Relaxed surfaces of RuNbO4 (I41md)

Miller indices refer to the conventional cell with roughly a = 6.9 Å, c = 5.9 Å. A slab's termination, or an adsorbate's site, needn't be the most stable one. Unless it was free, the lattice is the bulk crystal's, which may come from another functional.

A (100) slab with OH added as an adsorbate (HNb12O49Ru12, net moment 13 μB), relaxed in r2SCAN with the first 44 atoms held:
74
Lattice="5.8109 6.7929 0 -5.8109 6.7929 0 0 0 24.4613" pbc="T T F"
O 0.004 3.396 6.299
O 2.864 3.396 6.251
O 0.004 10.189 6.299
O 2.864 10.189 6.251
Nb -1.501 3.396 7.359
O -1.558 5.494 7.43
O 4.253 5.494 7.43
O -1.558 8.092 7.43
O 4.253 8.092 7.43
Nb -1.501 10.189 7.359
O -4.328 5.379 7.488
O 1.483 5.379 7.488
O -4.328 8.206 7.488
O 1.483 8.206 7.488
Ru 1.436 3.396 7.616
Ru -5.779 6.793 7.587
Ru 0.032 6.793 7.587
Ru 1.436 10.189 7.616
Nb -3.034 6.793 7.825
Nb 2.777 6.793 7.825
O -2.893 3.396 8.953
O -0.069 3.396 8.971
O -2.893 10.189 8.953
O -0.069 10.189 8.971
O -0.05 6.793 9.491
O 5.761 6.793 9.491
O -2.989 6.793 9.672
O 2.822 6.793 9.672
O -1.454 1.961 10.981
O 1.396 1.994 10.981
Ru -2.902 3.396 10.981
Nb -0.183 3.396 10.981
O -1.454 4.832 10.981
O 1.396 4.799 10.981
Nb -4.654 6.793 10.981
Ru -1.449 6.793 10.981
Nb 1.157 6.793 10.981
Ru 4.362 6.793 10.981
O -1.454 8.754 10.981
O 1.396 8.787 10.981
Ru -2.902 10.189 10.981
Nb -0.183 10.189 10.981
O -1.454 11.625 10.981
O 1.396 11.592 10.981
O -2.99 6.796 12.288
O 2.83 6.784 12.284
O -0.046 6.782 12.461
O 5.755 6.786 12.478
O -0.026 3.377 12.948
O -2.853 3.425 12.983
O -2.911 10.174 12.977
O -0.097 10.218 12.989
Nb -3.02 6.812 14.137
Nb 2.748 6.793 14.141
Ru 1.422 3.399 14.31
O 1.489 8.24 14.336
Ru 1.444 10.21 14.346
O 1.481 5.359 14.381
Ru -5.793 6.803 14.371
O -4.314 5.399 14.5
O -1.555 5.515 14.521
O 4.268 5.507 14.531
Ru 0.034 6.795 14.494
O 4.233 8.084 14.515
O -4.332 8.206 14.475
Nb -1.621 3.395 14.611
O -1.548 8.093 14.569
Nb -1.407 10.212 14.624
O -0.028 3.397 15.574
O 2.86 3.408 15.625
O -0.004 10.176 15.771
O 2.855 10.183 15.826
O 0.297 6.824 16.368
H -0.296 7.453 16.804

A (100) slab with OH added as an adsorbate (HNb12O49Ru12, net moment 13 μB), relaxed in r2SCAN with the first 44 atoms held:
74
Lattice="5.8109 6.7929 0 -5.8109 6.7929 0 0 0 24.4613" pbc="T T F"
O 0.004 3.396 6.299
O 2.864 3.396 6.251
O 0.004 10.189 6.299
O 2.864 10.189 6.251
Nb -1.501 3.396 7.359
O -1.558 5.494 7.43
O 4.253 5.494 7.43
O -1.558 8.092 7.43
O 4.253 8.092 7.43
Nb -1.501 10.189 7.359
O -4.328 5.379 7.488
O 1.483 5.379 7.488
O -4.328 8.206 7.488
O 1.483 8.206 7.488
Ru 1.436 3.396 7.616
Ru -5.779 6.793 7.587
Ru 0.032 6.793 7.587
Ru 1.436 10.189 7.616
Nb -3.034 6.793 7.825
Nb 2.777 6.793 7.825
O -2.893 3.396 8.953
O -0.069 3.396 8.971
O -2.893 10.189 8.953
O -0.069 10.189 8.971
O -0.05 6.793 9.491
O 5.761 6.793 9.491
O -2.989 6.793 9.672
O 2.822 6.793 9.672
O -1.454 1.961 10.981
O 1.396 1.994 10.981
Ru -2.902 3.396 10.981
Nb -0.183 3.396 10.981
O -1.454 4.832 10.981
O 1.396 4.799 10.981
Nb -4.654 6.793 10.981
Ru -1.449 6.793 10.981
Nb 1.157 6.793 10.981
Ru 4.362 6.793 10.981
O -1.454 8.754 10.981
O 1.396 8.787 10.981
Ru -2.902 10.189 10.981
Nb -0.183 10.189 10.981
O -1.454 11.625 10.981
O 1.396 11.592 10.981
O -2.993 6.791 12.271
O 2.821 6.785 12.29
O -0.056 6.775 12.466
O 5.736 6.779 12.453
O -0.037 10.169 12.935
O -0.093 3.449 12.974
O 2.949 3.458 12.959
O 2.89 10.146 12.968
Nb 2.79 6.794 14.142
O -4.389 8.265 14.165
Ru 1.431 3.397 14.309
O -4.385 5.337 14.304
Ru -5.797 6.796 14.339
Ru 0.016 6.797 14.339
O -1.516 8.129 14.348
Ru 1.404 10.178 14.289
O -1.516 5.476 14.435
Nb -3.097 6.791 14.367
O 1.487 5.391 14.546
O 4.258 8.089 14.512
O 1.473 8.191 14.502
Nb -1.434 3.446 14.606
O 4.232 5.497 14.551
Nb -1.624 10.14 14.574
O -0.04 10.191 15.561
O 2.841 10.212 15.611
O -0.011 3.346 15.729
O -2.983 10.056 15.79
O -3.219 7.033 16.26
H -3.209 7.9 16.687

A (100) slab with OH added as an adsorbate (HNb12O49Ru12, net moment 13 μB), relaxed in r2SCAN with the first 44 atoms held:
74
Lattice="5.8109 6.7929 0 -5.8109 6.7929 0 0 0 24.4613" pbc="T T F"
O 0.004 3.396 6.299
O 2.864 3.396 6.251
O 0.004 10.189 6.299
O 2.864 10.189 6.251
Nb -1.501 3.396 7.359
O -1.558 5.494 7.43
O 4.253 5.494 7.43
O -1.558 8.092 7.43
O 4.253 8.092 7.43
Nb -1.501 10.189 7.359
O -4.328 5.379 7.488
O 1.483 5.379 7.488
O -4.328 8.206 7.488
O 1.483 8.206 7.488
Ru 1.436 3.396 7.616
Ru -5.779 6.793 7.587
Ru 0.032 6.793 7.587
Ru 1.436 10.189 7.616
Nb -3.034 6.793 7.825
Nb 2.777 6.793 7.825
O -2.893 3.396 8.953
O -0.069 3.396 8.971
O -2.893 10.189 8.953
O -0.069 10.189 8.971
O -0.05 6.793 9.491
O 5.761 6.793 9.491
O -2.989 6.793 9.672
O 2.822 6.793 9.672
O -1.454 1.961 10.981
O 1.396 1.994 10.981
Ru -2.902 3.396 10.981
Nb -0.183 3.396 10.981
O -1.454 4.832 10.981
O 1.396 4.799 10.981
Nb -4.654 6.793 10.981
Ru -1.449 6.793 10.981
Nb 1.157 6.793 10.981
Ru 4.362 6.793 10.981
O -1.454 8.754 10.981
O 1.396 8.787 10.981
Ru -2.902 10.189 10.981
Nb -0.183 10.189 10.981
O -1.454 11.625 10.981
O 1.396 11.592 10.981
O -2.976 6.793 12.304
O 2.826 6.799 12.295
O -0.103 6.809 12.441
O 5.759 6.798 12.484
O -0.03 10.263 12.943
O -0.086 3.294 12.975
O -2.887 3.466 12.965
O -2.821 10.104 12.967
O 1.484 5.267 14.059
O 1.488 8.286 14.149
Nb -2.919 6.769 14.157
Ru 1.461 3.348 14.3
Nb 2.743 6.782 14.256
Ru 1.445 10.219 14.275
Ru -5.777 6.783 14.37
Ru 0.198 6.78 14.365
O -4.277 5.42 14.532
O -1.442 5.49 14.526
O 4.261 5.493 14.509
O -4.258 8.149 14.548
O 4.288 8.078 14.534
Nb -1.381 3.367 14.616
O -1.472 8.067 14.571
Nb -1.581 10.175 14.595
O 0.006 10.197 15.56
O 2.875 10.174 15.597
O 0.035 3.418 15.748
O 2.854 3.471 15.776
O 1.491 6.748 16.072
H 1.446 5.912 16.555
